Relaxed structures: Rb2NaMnH6

In Rb2NaMnH6, every Mn atom was replaced by Fe or Co. Each began in the structure of Rb2NaMnH6, and the atoms and the lattice relaxed within its symmetry.

Rb2NaMnH6 (P-3m1), spin-polarized, relaxed in PBEsol (VASP):
{"group": "P-3m1", "cell": {"a": 5.943, "c": 5.618}, "sites": [["H", "6i", 0.132, 0.264, 0.3286], ["Mn", "1b", 0, 0, 0.5], ["Na", "1a", 0, 0, 0], ["Rb", "2d", "1/3", "2/3", 0.6757]]}

Rb2NaMnH6 (P-3m1), spin-polarized, relaxed in BEEF-vdW (VASP):
{"group": "P-3m1", "cell": {"a": 6.113, "c": 5.603}, "sites": [["H", "6i", 0.1311, 0.2621, 0.3248], ["Mn", "1b", 0, 0, 0.5], ["Na", "1a", 0, 0, 0], ["Rb", "2d", "1/3", "2/3", 0.6901]]}

Rb2NaMnH6 (P-3m1), spin-polarized, relaxed in HSEsol (VASP):
{"group": "P-3m1", "cell": {"a": 5.946, "c": 5.576}, "sites": [["H", "6i", 0.1318, 0.2636, 0.3258], ["Mn", "1b", 0, 0, 0.5], ["Na", "1a", 0, 0, 0], ["Rb", "2d", "1/3", "2/3", 0.6752]]}

Rb2NaMnH6 (P-3m1), spin-polarized, relaxed in AM05 (SIESTA):
{"group": "P-3m1", "cell": {"a": 6.041, "c": 5.663}, "sites": [["H", "6i", 0.13, 0.2601, 0.3294], ["Mn", "1b", 0, 0, 0.5], ["Na", "1a", 0, 0, 0], ["Rb", "2d", "1/3", "2/3", 0.6705]]}

Rb2NaFeH6 (P-3m1), spin-polarized, relaxed in BEEF-vdW (VASP):
{"group": "P-3m1", "cell": {"a": 6.072, "c": 5.54}, "sites": [["Fe", "1b", 0, 0, 0.5], ["H", "6i", 0.1276, 0.2553, 0.329], ["Na", "1a", 0, 0, 0], ["Rb", "2d", "1/3", "2/3", 0.6862]]}

Rb2NaCoH6 (P-3m1), relaxed in LDA (GPAW):
{"group": "P-3m1", "cell": {"a": 5.761, "c": 5.346}, "sites": [["Co", "1b", 0, 0, 0.5], ["H", "6i", 0.129, 0.258, 0.3396], ["Na", "1a", 0, 0, 0], ["Rb", "2d", "1/3", "2/3", 0.684]]}

Rb2NaCoH6 (P-3m1), relaxed in BEEF-vdW (VASP):
{"group": "P-3m1", "cell": {"a": 6.033, "c": 5.46}, "sites": [["Co", "1b", 0, 0, 0.5], ["H", "6i", 0.1257, 0.2515, 0.3351], ["Na", "1a", 0, 0, 0], ["Rb", "2d", "1/3", "2/3", 0.6876]]}

Rb2NaCoH6 (P-3m1), relaxed in r2SCAN (GPAW):
{"group": "P-3m1", "cell": {"a": 5.928, "c": 5.44}, "sites": [["Co", "1b", 0, 0, 0.5], ["H", "6i", 0.126, 0.252, 0.3374], ["Na", "1a", 0, 0, 0], ["Rb", "2d", "1/3", "2/3", 0.6806]]}

Rb2NaCoH6 (P-3m1), relaxed in HSEsol (VASP):
{"group": "P-3m1", "cell": {"a": 5.867, "c": 5.423}, "sites": [["Co", "1b", 0, 0, 0.5], ["H", "6i", 0.1264, 0.2527, 0.3379], ["Na", "1a", 0, 0, 0], ["Rb", "2d", "1/3", "2/3", 0.6749]]}

Rb2NaCoH6 (P-3m1), relaxed in AM05 (SIESTA):
{"group": "P-3m1", "cell": {"a": 5.971, "c": 5.498}, "sites": [["Co", "1b", 0, 0, 0.5], ["H", "6i", 0.1248, 0.2495, 0.3413], ["Na", "1a", 0, 0, 0], ["Rb", "2d", "1/3", "2/3", 0.6708]]}
